Relaxed structures: Fm-3m Al(100) on P4/mbm YB4(001)

13 cells of Al(100) on 2 of YB4(001), with [05-1] along [110]; the film is strained by −1.1% and −1.1% in the plane and +1.3% along its normal. The learned potential PET-MAD placed the film on the substrate, for up to three pairs of terminations. DFT then relaxed up to 6 Å on each side of the interface, with the rest of the substrate held and the rest of the film rigid, and the same atoms of each slab alone.

The interface (78 Al, 96 B and 24 Y atoms), relaxed in r2SCAN+rVV10:
198
Lattice="7.0959 7.0959 0 -7.0959 7.0959 0 0 0 38.4" pbc="T T F"
B 3.54 3.542 7.455
B -0.006 7.093 7.456
B 7.09 7.093 7.456
B 3.54 10.638 7.455
B 0.257 1.31 8.393
B 2.232 3.281 8.402
B -2.24 3.801 8.39
B -3.81 4.857 8.392
B 3.286 4.857 8.392
B -0.264 5.782 8.399
B -5.789 6.829 8.396
B 1.306 6.829 8.396
B -1.317 7.347 8.4
B 5.779 7.347 8.4
B 0.257 8.406 8.393
B -3.292 9.329 8.4
B 3.804 9.329 8.4
B 2.232 10.377 8.402
B -2.24 10.896 8.39
B -0.265 12.878 8.399
B 0.595 2.945 8.593
B -0.603 4.143 8.588
B -4.152 6.493 8.592
B 2.944 6.493 8.592
B -2.951 7.693 8.594
B 4.145 7.693 8.594
B 0.595 10.041 8.593
B -0.603 11.239 8.588
B 3.545 3.547 9.523
B -0.002 7.095 9.523
B 7.094 7.095 9.523
B 3.545 10.643 9.523
Y -1.334 2.216 10.379
Y 1.326 4.873 10.377
Y -2.219 5.764 10.379
Y 4.877 5.764 10.379
Y -4.877 8.423 10.377
Y 2.219 8.423 10.377
Y -1.334 9.312 10.379
Y 1.326 11.969 10.377
B 0.001 0 11.177
B -3.548 3.549 11.177
B 3.548 3.549 11.177
B 0.001 7.096 11.177
B 0.273 1.249 12.379
B 0.619 2.929 12.379
B 2.299 3.275 12.379
B -2.299 3.821 12.379
B -0.619 4.167 12.379
B -3.821 4.797 12.379
B 3.275 4.797 12.379
B -0.273 5.847 12.379
B -4.167 6.477 12.379
B 2.929 6.477 12.379
B -5.847 6.823 12.379
B 1.249 6.823 12.379
B -1.249 7.369 12.379
B 5.847 7.369 12.379
B -2.929 7.715 12.379
B 4.167 7.715 12.379
B 0.273 8.345 12.379
B -3.275 9.395 12.379
B 3.821 9.395 12.379
B 0.619 10.025 12.379
B 2.299 10.371 12.379
B -2.299 10.917 12.379
B -0.619 11.262 12.379
B -0.273 12.943 12.379
B -0.001 0.001 13.564
B -3.547 3.547 13.564
B 3.546 3.549 13.566
B 0.001 7.096 13.568
Y -1.298 2.252 14.403
Y 1.296 4.847 14.408
Y -2.249 5.801 14.404
Y 4.845 5.799 14.404
Y -4.847 8.395 14.403
Y 2.25 8.395 14.405
Y -1.301 9.345 14.407
Y 1.299 11.944 14.402
B -0.004 0.003 15.188
B -3.545 3.547 15.188
B 3.544 3.551 15.193
B 0.004 7.098 15.197
B 0.631 2.919 16.346
B -0.629 4.183 16.346
B -4.182 6.463 16.344
B -2.916 7.73 16.345
B 0.28 1.238 16.383
B 2.309 3.268 16.39
B -2.309 3.834 16.382
B -3.828 4.785 16.377
B 3.262 4.786 16.389
B -0.278 5.865 16.396
B 2.915 6.469 16.355
B -5.864 6.814 16.383
B 1.238 6.821 16.398
B -1.233 7.381 16.391
B 5.858 7.381 16.384
B 4.179 7.732 16.352
B 0.284 8.335 16.393
B -3.27 9.411 16.388
B 3.834 9.41 16.386
B 0.632 10.013 16.356
B 2.315 10.362 16.383
B -2.316 10.927 16.392
B -0.636 11.277 16.368
B -0.287 12.958 16.385
B -3.536 3.554 17.675
B 3.545 3.55 17.687
B 0.007 7.11 17.696
B 7.085 7.091 17.677
Y 1.287 11.914 18.146
Y -1.261 2.289 18.186
Y 1.261 4.822 18.192
Y -2.271 5.827 18.18
Y 4.806 5.839 18.165
Y -4.825 8.355 18.174
Y 2.286 8.386 18.196
Y -1.29 9.351 18.174
Al 3.441 3.545 19.939
Al -3.437 3.609 19.925
Al -7.057 7.098 19.925
Al 0.007 7.171 20.005
Al -4.586 6.032 20.54
Al -2.714 7.85 20.492
Al 0.9 2.509 20.573
Al -0.855 4.55 20.577
Al 2.6 6.166 20.555
Al 4.542 8.186 20.718
Al 1.221 9.915 20.674
Al 5.302 5.49 21.065
Al -1.339 9.96 21.144
Al -5.12 7.818 22.6
Al -1.365 2.887 22.682
Al 0.877 6.14 22.715
Al 3.033 9.408 22.749
Al -1.895 5.647 22.763
Al 6.367 7.279 22.815
Al 1.417 3.44 22.935
Al -4.598 5.032 22.935
Al 3.621 6.711 22.913
Al 0.356 8.812 22.933
Al -0.171 11.595 22.942
Al -2.4 8.342 23.034
Al -3.012 11.079 22.962
Al -2.929 3.93 24.845
Al 0.312 1.792 24.852
Al -0.248 4.524 24.851
Al 2.487 5.088 24.924
Al 5.26 5.609 24.932
Al -3.526 6.671 24.899
Al -0.759 7.213 24.905
Al 1.97 7.777 24.88
Al 4.701 8.332 24.896
Al -4.079 9.406 24.908
Al -1.307 9.987 24.947
Al 1.431 10.484 24.921
Al 0.882 13.283 24.877
Al -1.316 2.871 26.896
Al 1.413 3.417 26.896
Al -4.591 5.054 26.896
Al -1.862 5.6 26.896
Al 0.868 6.146 26.896
Al 3.597 6.692 26.896
Al 6.326 7.238 26.896
Al -5.137 7.784 26.896
Al -2.408 8.329 26.896
Al 0.322 8.875 26.896
Al 3.051 9.421 26.896
Al -2.953 11.059 26.896
Al -0.224 11.604 26.896
Al 0.319 1.778 28.927
Al -2.956 3.962 28.927
Al -0.227 4.507 28.927
Al 2.502 5.053 28.927
Al 5.231 5.599 28.927
Al -3.502 6.691 28.927
Al -0.773 7.237 28.927
Al 1.956 7.783 28.927
Al 4.686 8.328 28.927
Al -4.048 9.42 28.927
Al -1.319 9.966 28.927
Al 1.411 10.512 28.927
Al 0.865 13.241 28.927
Al -1.318 2.869 30.973
Al 1.411 3.415 30.973
Al -4.593 5.052 30.973
Al -1.864 5.598 30.973
Al 0.865 6.144 30.973
Al 3.595 6.69 30.973
Al 6.324 7.236 30.973
Al -5.139 7.782 30.973
Al -2.41 8.327 30.973
Al 0.32 8.873 30.973
Al 3.049 9.419 30.973
Al -2.956 11.057 30.973
Al -0.226 11.602 30.973

The strained slab of Fm-3m Al(100) alone (78 Al atoms), relaxed in r2SCAN+rVV10:
78
Lattice="7.0959 7.0959 0 -7.0959 7.0959 0 0 0 24" pbc="T T F"
Al 0.323 1.79 7.039
Al -2.952 3.973 7.039
Al -0.223 4.519 7.039
Al 2.507 5.065 7.039
Al 5.236 5.61 7.039
Al -3.498 6.702 7.039
Al -0.768 7.248 7.039
Al 1.961 7.794 7.039
Al 4.69 8.34 7.039
Al -4.043 9.431 7.039
Al -1.314 9.977 7.039
Al 1.415 10.523 7.039
Al 0.869 13.252 7.039
Al -1.314 2.881 9.045
Al 1.415 3.427 9.045
Al -4.589 5.065 9.045
Al -1.86 5.611 9.045
Al 0.869 6.156 9.045
Al 3.598 6.702 9.045
Al 6.328 7.248 9.045
Al -5.135 7.794 9.045
Al -2.406 8.34 9.045
Al 0.323 8.886 9.045
Al 3.053 9.431 9.045
Al -2.952 11.069 9.045
Al -0.223 11.615 9.045
Al 0.324 1.79 11.043
Al -2.951 3.973 11.043
Al -0.222 4.519 11.043
Al 2.507 5.065 11.043
Al 5.236 5.611 11.043
Al -3.497 6.702 11.043
Al -0.768 7.248 11.043
Al 1.961 7.794 11.043
Al 4.69 8.34 11.043
Al -4.043 9.432 11.043
Al -1.314 9.977 11.043
Al 1.415 10.523 11.043
Al 0.869 13.252 11.043
Al -1.313 2.882 13.016
Al 1.416 3.427 13.016
Al -4.589 5.065 13.016
Al -1.859 5.611 13.016
Al 0.87 6.157 13.016
Al 3.599 6.702 13.016
Al 6.328 7.248 13.016
Al -5.134 7.794 13.016
Al -2.405 8.34 13.016
Al 0.324 8.886 13.016
Al 3.053 9.432 13.016
Al -2.951 11.069 13.016
Al -0.222 11.615 13.016
Al 0.321 1.789 15.048
Al -2.954 3.972 15.048
Al -0.225 4.518 15.048
Al 2.505 5.064 15.048
Al 5.234 5.61 15.048
Al -3.5 6.701 15.048
Al -0.77 7.247 15.048
Al 1.959 7.793 15.048
Al 4.688 8.339 15.048
Al -4.045 9.431 15.048
Al -1.316 9.976 15.048
Al 1.413 10.522 15.048
Al 0.867 13.252 15.048
Al -1.316 2.88 17.093
Al 1.414 3.426 17.093
Al -4.591 5.063 17.093
Al -1.861 5.609 17.093
Al 0.868 6.155 17.093
Al 3.597 6.7 17.093
Al 6.326 7.246 17.093
Al -5.136 7.792 17.093
Al -2.407 8.338 17.093
Al 0.322 8.884 17.093
Al 3.051 9.43 17.093
Al -2.953 11.067 17.093
Al -0.224 11.613 17.093

The interface (78 Al, 96 B and 24 Y atoms), relaxed in r2SCAN+rVV10:
198
Lattice="7.0959 7.0959 0 -7.0959 7.0959 0 0 0 35.84" pbc="T T F"
Y -1.315 2.237 6.557
Y 1.307 4.857 6.555
Y -2.24 5.792 6.558
Y 4.856 5.792 6.558
Y -4.859 8.409 6.554
Y 2.237 8.409 6.554
Y -1.315 9.333 6.557
Y 1.307 11.953 6.555
B 3.546 3.547 7.028
B -0.002 7.094 7.027
B 7.094 7.094 7.027
B 3.546 10.643 7.028
B 0.276 1.232 8.344
B 2.311 3.272 8.344
B -2.316 3.823 8.345
B -3.825 4.781 8.344
B 3.271 4.781 8.344
B -0.276 5.86 8.346
B -5.863 6.819 8.346
B 1.233 6.819 8.346
B -1.234 7.37 8.346
B 5.862 7.37 8.346
B 0.276 8.328 8.344
B -3.273 9.409 8.348
B 3.822 9.409 8.348
B 2.311 10.368 8.344
B -2.316 10.919 8.345
B -0.276 12.956 8.346
B 0.629 2.913 8.355
B -0.634 4.178 8.353
B -4.18 6.463 8.354
B 2.916 6.463 8.354
B -2.916 7.728 8.356
B 4.18 7.728 8.356
B 0.629 10.009 8.355
B -0.634 11.274 8.353
B -3.549 3.548 9.552
B 3.547 3.548 9.552
B -7.095 7.094 9.553
B 0.001 7.094 9.553
Y -1.302 2.245 10.347
Y 1.296 4.843 10.345
Y -2.249 5.796 10.347
Y 4.847 5.796 10.347
Y -4.849 8.394 10.346
Y 2.247 8.394 10.346
Y -1.302 9.341 10.347
Y 1.296 11.939 10.345
B 0.001 0 11.161
B -3.548 3.549 11.161
B 3.548 3.549 11.161
B 0.001 7.096 11.161
B 0.269 1.244 12.363
B 0.615 2.928 12.372
B 2.3 3.274 12.355
B -2.307 3.821 12.361
B -0.625 4.168 12.365
B -3.827 4.797 12.357
B 3.273 4.792 12.36
B -0.278 5.854 12.36
B -4.17 6.477 12.369
B 2.925 6.476 12.38
B -5.853 6.821 12.365
B 1.242 6.828 12.361
B -1.25 7.371 12.354
B 5.846 7.366 12.358
B -2.932 7.715 12.374
B 4.165 7.716 12.367
B 0.267 8.346 12.359
B -3.278 9.396 12.358
B 3.814 9.398 12.358
B 0.614 10.027 12.377
B 2.294 10.374 12.355
B -2.304 10.914 12.36
B -0.623 11.263 12.378
B -0.275 12.943 12.358
B 3.528 10.646 13.548
B -0.01 7.107 13.552
B -3.548 10.634 13.553
B -0.008 14.181 13.559
Y 1.29 4.849 14.318
Y 4.84 5.806 14.342
Y -1.298 2.253 14.351
Y -2.259 5.8 14.351
Y -4.842 8.385 14.352
Y 2.257 8.392 14.354
Y -1.298 9.367 14.355
Y 1.286 11.943 14.392
B 3.535 3.544 15.189
B -0.012 7.119 15.187
B 3.523 10.64 15.178
B -0.011 14.176 15.195
B 0.597 2.949 16.226
B -0.635 4.189 16.161
B -4.184 6.479 16.215
B 4.17 7.737 16.211
B 2.255 3.319 16.341
B -2.297 3.814 16.334
B -3.798 4.802 16.348
B 3.261 4.82 16.335
B 2.937 6.499 16.261
B 3.83 9.402 16.338
B 0.268 1.263 16.364
B -0.254 5.855 16.364
B 1.258 6.833 16.356
B -5.848 6.855 16.367
B -1.252 7.356 16.386
B 5.846 7.361 16.379
B -2.942 7.72 16.382
B 0.27 8.348 16.353
B -3.342 9.404 16.419
B 0.615 10.037 16.377
B 2.311 10.388 16.422
B -2.332 10.922 16.383
B -0.64 11.266 16.385
B -0.265 12.956 16.433
B -3.495 3.553 17.543
B -0.001 0.069 17.576
B 3.468 3.593 17.56
B 0.058 7.086 17.571
Al 0.077 3.963 18.244
Al -3.704 6.278 18.342
Al 4.266 6.963 18.264
Al -0.37 9.238 18.342
Al -1.785 11.551 18.681
Al -3.046 8.943 18.794
Al 1.954 10.303 18.901
Al 1.7 7.294 19.102
Al 0.773 12.87 19.085
Al 0.214 1.395 19.233
Al 2.564 4.579 19.247
Al -2.468 3.842 19.345
Al -1.065 6.433 19.274
Al -4.938 7.4 20.851
Al 3.716 6.268 21.021
Al 3.175 8.963 20.999
Al -0.167 11.139 20.974
Al 1.479 2.963 21.096
Al -4.5 4.661 21.139
Al 0.384 8.476 21.143
Al -1.256 2.417 21.214
Al 0.877 5.72 21.191
Al 6.407 6.804 21.181
Al -2.3 7.889 21.202
Al -2.883 10.596 21.164
Al -1.791 5.171 21.472
Al 0.411 1.316 23.213
Al 2.584 4.643 23.199
Al -3.46 6.302 23.242
Al 2.054 7.364 23.183
Al 4.737 7.89 23.204
Al -3.99 8.993 23.188
Al -1.227 9.558 23.207
Al 1.47 10.091 23.171
Al -1.793 12.257 23.164
Al 0.934 12.787 23.168
Al -2.928 3.505 23.265
Al -0.126 4.042 23.25
Al -0.67 6.843 23.281
Al -1.25 2.44 25.225
Al 1.479 2.986 25.225
Al -4.525 4.623 25.225
Al -1.796 5.169 25.225
Al 0.933 5.715 25.225
Al 3.662 6.261 25.225
Al 6.392 6.807 25.225
Al -5.071 7.352 25.225
Al -2.342 7.898 25.225
Al 0.387 8.444 25.225
Al 3.117 8.99 25.225
Al -2.888 10.628 25.225
Al -0.158 11.173 25.225
Al 0.385 1.347 27.257
Al -2.89 3.531 27.257
Al -0.161 4.076 27.257
Al 2.568 4.622 27.257
Al -3.436 6.26 27.257
Al -0.707 6.806 27.257
Al 2.022 7.351 27.257
Al 4.751 7.897 27.257
Al -3.982 8.989 27.257
Al -1.253 9.535 27.257
Al 1.476 10.081 27.257
Al -1.799 12.264 27.257
Al 0.93 12.81 27.257
Al -1.252 2.438 29.302
Al 1.477 2.984 29.302
Al -4.527 4.621 29.302
Al -1.798 5.167 29.302
Al 0.931 5.713 29.302
Al 3.66 6.259 29.302
Al 6.389 6.805 29.302
Al -5.073 7.351 29.302
Al -2.344 7.896 29.302
Al 0.385 8.442 29.302
Al 3.115 8.988 29.302
Al -2.89 10.626 29.302
Al -0.161 11.171 29.302

The interface (78 Al, 96 B and 24 Y atoms), relaxed in r2SCAN+rVV10:
198
Lattice="7.0959 7.0959 0 -7.0959 7.0959 0 0 0 38.4" pbc="T T F"
Y -1.386 2.166 7.121
Y 1.38 4.93 7.118
Y -1.386 9.261 7.121
Y 1.38 12.026 7.118
B 3.544 3.545 7.55
B -0.002 7.093 7.55
B 7.094 7.093 7.55
B 3.544 10.64 7.55
B 0.287 1.236 8.809
B 2.307 3.26 8.809
B -2.311 3.833 8.809
B -3.779 4.804 8.808
B 3.317 4.804 8.808
B -0.289 5.855 8.81
B -5.84 6.863 8.811
B 1.255 6.863 8.811
B -1.259 7.321 8.809
B 5.837 7.321 8.809
B 0.287 8.331 8.809
B -3.322 9.385 8.81
B 3.774 9.385 8.81
B 2.307 10.356 8.809
B -2.311 10.929 8.809
B -0.289 12.951 8.81
B 0.61 2.933 8.865
B -0.611 4.156 8.863
B -4.167 6.478 8.928
B 2.929 6.478 8.928
B -2.929 7.714 8.929
B 4.167 7.714 8.929
B 0.61 10.029 8.865
B -0.611 11.252 8.863
B 3.547 3.547 10.01
B -0.001 7.094 10.01
B 7.095 7.094 10.01
B 3.547 10.643 10.01
Y -1.323 2.226 10.786
Y 1.317 4.863 10.787
Y -2.243 5.787 10.799
Y 4.853 5.787 10.799
Y -4.855 8.401 10.795
Y 2.241 8.401 10.795
Y -1.323 9.322 10.786
Y 1.318 11.959 10.787
B 0.001 -0.001 11.632
B -3.548 3.548 11.631
B 3.548 3.548 11.631
B 0.001 7.095 11.632
B 0.273 1.249 12.826
B 0.619 2.929 12.826
B 2.299 3.275 12.826
B -2.299 3.821 12.826
B -0.619 4.167 12.826
B -3.821 4.797 12.826
B 3.275 4.797 12.826
B -0.273 5.847 12.826
B -4.167 6.477 12.826
B 2.929 6.477 12.826
B -5.847 6.823 12.826
B 1.249 6.823 12.826
B -1.249 7.369 12.826
B 5.847 7.369 12.826
B -2.929 7.715 12.826
B 4.167 7.715 12.826
B 0.273 8.345 12.826
B -3.275 9.395 12.826
B 3.821 9.395 12.826
B 0.619 10.025 12.826
B 2.299 10.371 12.826
B -2.299 10.917 12.826
B -0.619 11.262 12.826
B -0.273 12.943 12.826
B 0.001 0 14.028
B -3.543 3.55 14.012
B 3.548 3.549 14.032
B 0 7.088 14.02
Y -1.294 2.252 14.791
Y 1.301 4.848 14.805
Y -2.237 5.788 14.81
Y 4.86 5.786 14.817
Y -4.858 8.411 14.817
Y 2.237 8.408 14.8
Y -1.302 9.35 14.79
Y 1.297 11.947 14.788
B -3.539 3.553 15.633
B -0.004 7.091 15.65
B 3.55 3.552 15.677
B -7.092 7.098 15.667
B 0.624 2.935 16.727
B -0.626 4.182 16.72
B 2.944 6.484 16.747
B -2.942 7.711 16.749
B 4.165 7.7 16.733
B 0.627 10.026 16.681
B -0.619 11.271 16.72
B -2.287 3.789 16.826
B -3.838 4.787 16.807
B -4.157 6.491 16.755
B -5.858 6.812 16.845
B 1.229 6.809 16.834
B -1.242 7.397 16.818
B 5.859 7.386 16.837
B 0.238 8.37 16.8
B 3.846 9.408 16.799
B 2.288 10.408 16.8
B 0.234 1.269 16.852
B 2.29 3.324 16.866
B 3.267 4.79 16.861
B -0.241 5.849 16.855
B -3.255 9.414 16.857
B -2.283 10.884 16.864
B -0.232 12.935 16.859
B 3.531 10.635 18.023
B -0.006 0.015 18.091
B 3.551 3.558 18.118
B -0.023 7.168 18.067
Y 2.272 8.369 18.502
Y -2.225 5.776 18.574
Y 4.897 5.765 18.624
Y -4.851 8.417 18.58
Al 3.234 10.686 20.118
Al -0.286 7.707 20.175
Al -0.036 0.23 20.293
Al -3.549 10.629 20.388
Al -4.808 6.051 20.714
Al 4.644 8.395 20.828
Al -0.782 10.544 21.037
Al 0.89 2.666 21.135
Al 0.298 5.288 21.142
Al 2.878 6.226 21.066
Al -2.83 7.914 21.092
Al 1.812 8.906 21.354
Al -2.331 5.041 21.508
Al 0.285 12.695 22.579
Al 4.697 4.957 22.805
Al -0.437 1.11 22.983
Al 2.025 4.37 23.064
Al -4.695 8.725 23.115
Al 3.523 10.334 23.102
Al -0.747 3.822 23.238
Al -1.36 6.688 23.238
Al 1.25 7.079 23.193
Al 3.956 7.61 23.227
Al -2.019 9.353 23.201
Al -4.141 6.033 23.271
Al 0.672 9.98 23.342
Al 5.681 6.56 25.107
Al -5.845 7.145 25.135
Al -1.95 2.211 25.21
Al 0.802 2.743 25.227
Al -2.478 4.942 25.239
Al 0.238 5.48 25.242
Al 2.944 6.009 25.221
Al -0.334 8.245 25.245
Al 2.4 8.776 25.244
Al -3.594 10.413 25.172
Al -0.907 11.019 25.247
Al 1.857 11.531 25.205
Al -3.067 7.686 25.251
Al -0.327 1.133 27.232
Al -0.873 3.863 27.232
Al 1.856 4.408 27.232
Al 4.585 4.954 27.232
Al -4.148 6.046 27.232
Al -1.419 6.592 27.232
Al 1.31 7.138 27.232
Al 4.039 7.683 27.232
Al -4.694 8.775 27.232
Al -1.965 9.321 27.232
Al 0.764 9.867 27.232
Al 3.494 10.412 27.232
Al 0.219 12.596 27.232
Al -1.968 2.224 29.264
Al 0.762 2.77 29.264
Al -2.513 4.953 29.264
Al 0.216 5.499 29.264
Al 2.945 6.045 29.264
Al 5.674 6.591 29.264
Al -5.788 7.137 29.264
Al -3.059 7.682 29.264
Al -0.33 8.228 29.264
Al 2.399 8.774 29.264
Al -3.605 10.412 29.264
Al -0.876 10.957 29.264
Al 1.853 11.503 29.264
Al -0.329 1.131 31.309
Al -0.875 3.861 31.309
Al 1.854 4.406 31.309
Al 4.583 4.952 31.309
Al -4.15 6.044 31.309
Al -1.421 6.59 31.309
Al 1.308 7.136 31.309
Al 4.037 7.681 31.309
Al -4.696 8.773 31.309
Al -1.967 9.319 31.309
Al 0.762 9.865 31.309
Al 3.491 10.411 31.309
Al 0.217 12.594 31.309

The slab of P4/mbm YB4(001) alone (96 B and 24 Y atoms), relaxed in r2SCAN+rVV10:
120
Lattice="7.0959 7.0959 0 -7.0959 7.0959 0 0 0 25.6" pbc="T T F"
Y -1.386 2.166 7.092
Y 1.38 4.93 7.089
Y -1.386 9.261 7.092
Y 1.38 12.026 7.089
B 3.544 3.545 7.522
B -0.002 7.093 7.522
B 7.094 7.093 7.522
B 3.544 10.64 7.522
B 0.287 1.236 8.78
B 0.61 2.933 8.836
B 2.307 3.26 8.781
B -2.311 3.833 8.78
B -0.611 4.156 8.834
B -3.779 4.804 8.779
B 3.317 4.804 8.779
B -0.289 5.855 8.781
B -5.84 6.863 8.782
B 1.255 6.863 8.782
B -1.259 7.321 8.78
B 5.837 7.321 8.78
B 0.287 8.331 8.78
B -3.322 9.385 8.781
B 3.774 9.385 8.781
B 0.61 10.029 8.836
B 2.307 10.356 8.781
B -2.311 10.929 8.78
B -0.611 11.252 8.834
B -0.289 12.951 8.781
B -4.167 6.478 8.899
B 2.929 6.478 8.899
B -2.929 7.714 8.9
B 4.167 7.714 8.9
B 3.547 3.547 9.981
B -0.001 7.094 9.981
B 7.095 7.094 9.981
B 3.547 10.643 9.981
Y -1.323 2.226 10.757
Y 1.317 4.863 10.758
Y -2.243 5.787 10.77
Y 4.853 5.787 10.77
Y -4.855 8.401 10.767
Y 2.241 8.401 10.767
Y -1.323 9.322 10.757
Y 1.318 11.959 10.758
B 0.001 -0.001 11.603
B -3.548 3.548 11.602
B 3.548 3.548 11.602
B 0.001 7.095 11.603
B 0.273 1.249 12.797
B 0.619 2.929 12.797
B 2.299 3.275 12.797
B -2.299 3.821 12.797
B -0.619 4.167 12.797
B -3.821 4.797 12.797
B 3.275 4.797 12.797
B -0.273 5.847 12.797
B -4.167 6.477 12.797
B 2.929 6.477 12.797
B -5.847 6.823 12.797
B 1.249 6.823 12.797
B -1.249 7.369 12.797
B 5.847 7.369 12.797
B -2.929 7.715 12.797
B 4.167 7.715 12.797
B 0.273 8.345 12.797
B -3.275 9.395 12.797
B 3.821 9.395 12.797
B 0.619 10.025 12.797
B 2.299 10.371 12.797
B -2.299 10.917 12.797
B -0.619 11.262 12.797
B -0.273 12.943 12.797
B 0 0 13.993
B -3.548 3.548 13.993
B 3.548 3.548 13.993
B 0 7.096 13.993
Y -1.298 2.251 14.754
Y 1.297 4.845 14.754
Y -2.237 5.786 14.786
Y 4.859 5.786 14.786
Y -4.858 8.407 14.786
Y 2.238 8.406 14.786
Y -1.298 9.346 14.754
Y 1.297 11.941 14.753
B 0 0 15.627
B -3.548 3.548 15.628
B 3.548 3.548 15.628
B 0 7.096 15.627
B 0.63 2.917 16.686
B -0.63 4.178 16.686
B 0.63 10.013 16.686
B -0.63 11.274 16.686
B 0.227 1.255 16.82
B 2.292 3.321 16.82
B -2.292 3.775 16.82
B -3.831 4.783 16.818
B 3.264 4.783 16.818
B -0.226 5.841 16.82
B -4.154 6.489 16.773
B 2.942 6.489 16.773
B -5.861 6.812 16.818
B 1.235 6.812 16.818
B -1.235 7.38 16.818
B 5.861 7.38 16.818
B -2.941 7.703 16.773
B 4.155 7.703 16.773
B 0.227 8.351 16.82
B -3.264 9.409 16.818
B 3.832 9.409 16.818
B 2.292 10.418 16.82
B -2.292 10.871 16.82
B -0.227 12.937 16.82
B 0 0 18.09
B -3.548 3.548 18.09
B 3.548 3.548 18.09
B 0 7.096 18.09
Y -2.149 5.698 18.515
Y 4.947 5.697 18.515
Y -4.946 8.494 18.515
Y 2.15 8.494 18.515
